Relaxed structures from a DFT study of interstitial H in amorphous In-Zn oxide (In:Zn = 1:3)

They can include metastable forms and reference structures, such as a clean host or a free molecule. Learned potentials proposed many of the starting structures, and made any amorphous part.

A periodic cell (HIn18O81Zn54, charge -1), relaxed in HSE06:
154
Lattice="12.3963 0 0 0 12.3963 0 0 0 12.3963" pbc="T T T"
O 2.626 4.495 0.118
O 1.745 7.269 0.129
Zn 5.532 1.972 0.172
O 10.419 2.108 0.234
In 10.133 6.791 0.154
O 11.134 8.712 0.208
O 1.545 1.47 0.375
Zn 7.25 4.456 0.45
Zn 5.165 11.298 0.537
O 9.099 5.044 0.626
Zn 3.301 8.184 0.891
Zn 7.13 8.823 0.889
Zn 0.616 5.745 0.972
O 1.223 10.286 1.091
Zn 12.242 2.046 1.212
Zn 8.702 2.207 1.183
O 4.642 6.675 1.227
O 4.631 0.67 1.438
O 5.676 3.704 1.373
Zn 12.191 11.554 1.385
O 8.736 8.04 1.508
O 6.587 10.493 1.613
O 12.021 3.869 1.827
In 3.802 4.715 1.759
In 8.458 11.238 1.835
Zn 2.747 0.985 1.865
O 11.374 6.589 2.022
Zn 10.508 8.957 2.055
O 7.924 0.733 2.227
O 10.432 10.925 2.302
In 10.186 4.655 2.382
O 1.906 5.507 2.562
O 12.079 0.666 2.682
Zn 5.948 0.589 2.841
O 8.574 3.38 2.802
O 3.319 8.534 2.78
Zn 1.998 10.007 2.918
O 6.796 6.019 3.035
O 2.263 2.44 3.242
In 5.167 7.407 3.223
Zn 0.93 3.961 3.281
O 2.282 11.961 3.309
In 6.393 4.024 3.487
In 8.297 7.355 3.564
O 4.357 4.416 3.744
O 6.663 8.662 3.832
Zn 8.393 1.77 3.897
O 0.775 8.619 3.938
O 10.017 8.569 3.901
Zn 10.785 12.11 3.884
In 2.177 7.013 3.955
O 6.461 2.034 4.09
O 9.788 5.737 4.1
In 11.51 7.08 4.164
In 1.009 1.105 4.277
O 5.506 11.847 4.387
Zn 3.619 11.715 4.718
Zn 3.467 3.031 4.761
O 0.024 3.08 4.848
Zn 6.618 10.336 4.757
O 8.454 11.087 4.816
O 9.882 1.135 4.885
O 3.99 7.015 4.91
O 0.654 6.01 5.089
O 11.696 10.934 5.285
Zn 8.424 5.093 5.46
O 2.853 10.12 5.508
Zn 5.739 1.041 5.639
O 3.804 1.291 5.637
In 9.945 9.835 5.577
O 6.521 4.429 5.699
O 8.192 6.983 5.744
Zn 10.775 2.611 5.835
In 0.852 9.494 5.899
Zn 0.949 4.28 6.094
Zn 4.707 5.36 6.091
Zn 8.637 0.157 6.156
O 2.909 4.258 6.241
O 11.436 8.026 6.196
O 0.935 0.749 6.269
O 9.264 3.748 6.491
In 3.892 8.635 6.509
O 5.851 9.732 6.588
O 7.201 1.222 6.865
Zn 9.779 7.266 6.875
Zn 7.362 3.174 7.017
In 6.971 8.011 7.026
Zn 0.338 6.709 7.138
O 5.084 7.082 7.144
O 1.942 7.959 7.116
Zn 12.086 11.931 7.089
O 8.885 9.049 7.204
In 2.763 0.747 7.396
O 9.968 11.76 7.389
O 11.066 2.345 7.802
O 0.019 4.837 7.764
O 0.76 10.351 7.859
Zn 10.471 4.274 8.057
H 6.148 0.699 8.156
Zn 2.89 4.144 8.224
Zn 5.708 10.689 8.313
O 9.798 6.155 8.38
O 4.702 4.685 8.452
O 5.413 0.194 8.572
Zn 9.132 10.438 8.55
Zn 10.338 0.805 8.679
Zn 0.341 2.29 8.715
O 2.259 2.353 8.715
O 7.24 3.637 8.942
Zn 1.413 8.615 8.9
O 4.071 9.726 8.932
Zn 2.631 11.085 8.872
Zn 5.042 6.496 8.974
O 7.004 7.166 8.961
O 0.017 7.298 9.126
O 12.163 0.209 9.194
O 7.392 10.322 9.444
Zn 10.608 7.723 9.531
Zn 12.207 10.707 9.635
In 8.235 5.604 9.723
O 10.511 9.721 9.741
Zn 0.245 5.493 9.806
Zn 5.484 3.824 9.945
O 2.057 4.865 9.899
O 8.992 0.654 10.07
O 9.744 4.015 10.075
Zn 7.615 8.529 10.244
Zn 4.413 0.615 10.256
In 8.312 2.558 10.293
O 1.261 9.672 10.544
O 4.157 7.094 10.578
O 2.594 12.222 10.599
O 0.227 2.634 10.696
Zn 4.521 9.041 10.688
O 9.129 7.328 10.783
Zn 7.474 11.738 10.804
O 4.404 2.509 10.938
Zn 0.712 0.633 11.029
In 2.293 3.021 11.1
O 6.601 5.188 11.12
Zn 2.666 6.079 11.27
O 5.838 0.005 11.47
Zn 11.099 3.699 11.51
O 6.302 8.456 11.645
Zn 10.353 10.146 11.62
Zn 10.128 0.444 11.708
O 11.787 5.545 11.664
Zn 5.586 6.633 11.901
Zn 2.307 10.841 11.91
O 11.726 11.767 11.863
O 7.441 2.505 12.123
Zn 0.62 8.768 12.214
O 8.875 11.27 12.154
O 3.924 9.856 12.361

A periodic cell (HIn18O81Zn54, charge -1), relaxed in r2SCAN:
154
Lattice="12.3963 0 0 0 12.3963 0 0 0 12.3963" pbc="T T T"
O 2.688 4.522 0.111
In 10.11 6.821 0.135
O 1.76 7.276 0.15
Zn 5.553 1.961 0.215
O 10.434 2.113 0.234
O 11.121 8.737 0.186
O 1.575 1.484 0.365
Zn 7.269 4.458 0.464
Zn 5.197 11.214 0.51
O 9.102 5.053 0.604
Zn 7.194 8.785 0.724
Zn 3.32 8.245 0.844
Zn 0.624 5.757 0.971
O 1.238 10.318 1.067
Zn 12.258 2.057 1.176
Zn 8.702 2.164 1.16
O 4.661 6.742 1.182
Zn 12.173 11.551 1.346
O 4.652 0.607 1.402
O 5.695 3.707 1.4
O 8.748 8.065 1.509
O 6.549 10.348 1.631
Zn 2.783 0.979 1.822
O 12.089 3.891 1.79
In 3.857 4.773 1.777
In 8.427 11.141 1.939
O 11.402 6.622 2.009
Zn 10.556 8.959 2.052
O 7.911 0.689 2.2
In 10.222 4.642 2.346
O 10.466 10.927 2.304
O 12.098 0.677 2.639
O 1.956 5.533 2.552
O 3.355 8.651 2.724
Zn 5.949 0.59 2.815
O 8.593 3.362 2.774
Zn 1.995 10.079 2.886
O 6.793 6.076 2.982
O 2.343 2.461 3.21
Zn 0.995 3.974 3.244
In 5.217 7.569 3.163
O 2.338 12 3.348
In 6.478 4.054 3.484
In 8.331 7.349 3.581
O 4.414 4.472 3.828
Zn 8.403 1.736 3.864
In 2.199 7.097 3.9
O 10.046 8.592 3.901
O 0.804 8.701 3.922
Zn 10.807 12.12 3.856
O 6.468 2.031 4.059
O 9.836 5.707 4.087
O 6.716 8.63 4.091
In 1.028 1.123 4.211
In 11.534 7.098 4.164
O 5.528 11.857 4.386
Zn 3.533 2.998 4.713
O 8.5 11.12 4.74
O 9.923 1.154 4.848
O 0.057 3.041 4.797
Zn 6.655 10.375 4.844
Zn 3.664 11.712 4.772
O 4.013 7.12 4.852
O 0.701 6.039 5.073
O 11.779 11.024 5.326
Zn 8.52 5.062 5.482
Zn 5.845 1.002 5.621
In 9.998 9.877 5.591
O 2.919 10.192 5.632
O 6.594 4.431 5.678
O 3.888 1.374 5.774
Zn 10.785 2.635 5.799
Zn 4.694 5.398 5.778
O 8.302 6.939 5.762
In 0.917 9.545 5.913
Zn 0.973 4.284 6
Zn 8.674 0.187 6.125
O 11.485 8.107 6.206
O 1.069 0.774 6.287
O 2.94 4.198 6.287
H 1.998 0.628 6.518
O 9.32 3.727 6.549
In 3.924 8.631 6.62
O 5.858 9.749 6.641
O 7.247 1.206 6.89
Zn 9.836 7.307 6.925
In 6.963 7.967 6.925
Zn 7.392 3.161 7.016
Zn 0.361 6.74 7.141
O 5.078 6.919 7.092
O 1.945 7.971 7.121
Zn 12.127 11.949 7.141
O 8.876 9.063 7.194
O 9.99 11.763 7.349
O 11.191 2.318 7.738
O 0.167 4.85 7.734
In 4.099 2.123 7.764
O 1.026 10.532 7.889
Zn 10.6 4.248 8.075
Zn 2.565 4.459 8.233
Zn 5.615 10.833 8.284
O 9.926 6.137 8.391
O 4.428 0.057 8.452
O 4.56 4.279 8.518
Zn 9.081 10.49 8.519
Zn 10.333 0.842 8.646
Zn 0.456 2.164 8.672
Zn 2.723 11.259 8.736
O 2.336 2.448 8.829
O 3.965 9.651 8.8
O 7.231 3.676 8.933
Zn 5.109 6.226 8.866
O 7.013 7.08 8.875
Zn 1.544 8.662 8.926
O 12.161 0.208 9.138
O 0.039 7.389 9.095
O 7.3 10.385 9.357
Zn 10.624 7.801 9.514
In 8.303 5.587 9.691
O 10.514 9.793 9.686
Zn 12.261 10.719 9.652
Zn 0.18 5.638 9.887
O 9.782 3.958 10.031
O 1.97 4.978 9.961
O 9.018 0.597 10.056
Zn 5.54 3.8 10.117
Zn 7.574 8.533 10.082
In 8.302 2.512 10.244
Zn 4.321 0.531 10.403
O 4.221 6.991 10.43
Zn 4.503 8.973 10.547
O 2.472 12.209 10.513
O 1.213 9.621 10.58
O 0.233 2.61 10.663
O 9.114 7.382 10.733
Zn 7.506 11.693 10.815
Zn 0.678 0.65 11.047
O 4.415 2.448 11.009
In 2.299 3.046 11.098
O 6.621 5.185 11.125
Zn 2.727 6.122 11.304
O 5.839 12.328 11.421
Zn 11.123 3.677 11.468
O 6.292 8.472 11.517
Zn 10.323 10.153 11.58
Zn 10.091 0.431 11.744
O 11.754 5.554 11.684
Zn 2.279 10.817 11.835
O 11.711 11.772 11.829
Zn 5.601 6.648 11.857
O 7.432 2.496 12.107
Zn 0.603 8.75 12.239
O 3.925 9.843 12.22
O 8.848 11.238 12.203

A periodic cell (HIn18O81Zn54, charge -1), relaxed in HSE06:
154
Lattice="12.3963 0 0 0 12.3963 0 0 0 12.3963" pbc="T T T"
O 2.694 4.49 0.108
In 10.117 6.801 0.131
Zn 5.542 2.018 0.192
O 10.446 2.124 0.232
O 1.756 7.26 0.156
O 11.115 8.719 0.181
O 1.561 1.479 0.38
Zn 7.265 4.473 0.445
Zn 5.206 11.262 0.494
O 9.105 5.058 0.627
Zn 7.174 8.808 0.804
Zn 3.322 8.204 0.868
Zn 0.611 5.757 0.981
O 1.22 10.284 1.088
Zn 12.261 2.07 1.203
Zn 8.717 2.209 1.17
O 4.672 6.711 1.218
O 4.669 0.648 1.385
O 5.698 3.727 1.387
Zn 12.192 11.553 1.362
O 8.741 8.039 1.51
O 6.605 10.447 1.594
Zn 2.794 0.99 1.827
O 12.055 3.89 1.842
In 3.836 4.747 1.774
In 8.472 11.212 1.837
O 11.384 6.619 2.011
Zn 10.528 8.94 2.042
O 7.949 0.717 2.204
O 10.456 10.912 2.291
In 10.203 4.663 2.369
O 1.946 5.529 2.546
O 12.088 0.665 2.66
Zn 5.969 0.575 2.803
O 8.596 3.378 2.791
O 3.35 8.586 2.752
Zn 2.024 10.045 2.897
O 6.8 6.05 3.021
O 2.319 2.47 3.203
In 5.197 7.479 3.205
Zn 0.974 3.994 3.286
O 2.323 11.984 3.308
In 6.434 4.045 3.487
In 8.319 7.347 3.578
O 4.387 4.43 3.785
Zn 8.403 1.761 3.882
In 2.193 7.055 3.925
O 10.043 8.566 3.893
O 0.806 8.659 3.938
O 6.702 8.654 3.94
Zn 10.797 12.099 3.865
O 6.465 2.035 4.039
O 9.82 5.723 4.101
In 1.047 1.127 4.19
In 11.53 7.088 4.16
O 5.526 11.844 4.353
O 9.931 1.15 4.841
O 0.083 3.035 4.843
Zn 3.504 2.998 4.753
Zn 6.659 10.367 4.782
O 8.525 11.084 4.763
Zn 3.634 11.759 4.784
O 3.999 7.054 4.874
O 0.674 6.002 5.034
O 11.758 10.967 5.327
Zn 8.476 5.069 5.496
Zn 5.801 1.009 5.582
In 10.001 9.833 5.569
O 2.912 10.158 5.565
O 3.767 1.256 5.67
O 6.566 4.434 5.674
Zn 10.79 2.624 5.813
O 8.257 6.963 5.754
Zn 4.705 5.382 5.939
In 0.921 9.531 5.902
Zn 8.704 0.152 6.118
Zn 0.967 4.298 6.069
O 1.038 0.685 6.219
O 11.468 8.072 6.193
O 2.931 4.25 6.264
H 1.965 0.748 6.483
O 9.295 3.718 6.534
In 3.919 8.64 6.568
O 5.872 9.758 6.607
O 7.269 1.175 6.803
Zn 9.816 7.284 6.898
Zn 7.315 3.124 7.013
In 6.989 8.018 6.963
Zn 0.347 6.752 7.147
O 5.121 7.039 7.088
O 1.937 7.967 7.077
Zn 12.126 11.919 7.145
O 8.905 9.066 7.184
O 10.019 11.778 7.375
In 4.262 1.916 7.74
O 0.068 4.888 7.734
O 11.214 2.332 7.752
O 1.021 10.494 7.882
Zn 10.541 4.25 8.062
Zn 2.747 4.348 8.256
Zn 5.614 10.742 8.294
O 9.875 6.163 8.395
Zn 9.115 10.48 8.511
O 4.389 12.255 8.488
O 4.6 4.708 8.585
Zn 10.362 0.858 8.651
Zn 0.498 2.162 8.669
O 2.401 2.391 8.791
O 3.928 9.536 8.819
Zn 2.711 11.197 8.769
O 7.251 3.71 8.924
Zn 5.084 6.508 8.943
O 7.031 7.18 8.911
Zn 1.586 8.634 8.92
O 12.178 0.192 9.144
O 0.058 7.388 9.11
O 7.336 10.384 9.36
Zn 10.636 7.783 9.521
Zn 12.279 10.697 9.636
In 8.265 5.621 9.688
O 10.527 9.78 9.692
Zn 0.191 5.594 9.826
O 1.967 4.923 9.942
O 9.021 0.679 10.046
Zn 5.497 3.822 9.982
O 9.768 3.989 10.039
Zn 7.605 8.567 10.166
In 8.286 2.571 10.256
Zn 4.311 0.55 10.375
O 4.168 7.086 10.566
Zn 4.485 9.027 10.624
O 1.222 9.61 10.582
O 2.472 12.186 10.551
O 0.25 2.6 10.658
O 9.132 7.372 10.752
Zn 7.517 11.741 10.775
O 4.417 2.472 10.984
Zn 0.699 0.645 11.051
In 2.308 3.041 11.076
O 6.634 5.207 11.119
Zn 2.692 6.084 11.292
O 5.841 12.333 11.381
Zn 11.131 3.678 11.452
O 6.306 8.487 11.577
Zn 10.371 10.166 11.582
Zn 10.125 0.467 11.702
O 11.763 5.55 11.668
O 11.72 11.781 11.846
Zn 5.604 6.653 11.878
Zn 2.266 10.796 11.866
O 7.449 2.502 12.111
O 8.883 11.274 12.141
Zn 0.603 8.73 12.238
O 3.922 9.864 12.296
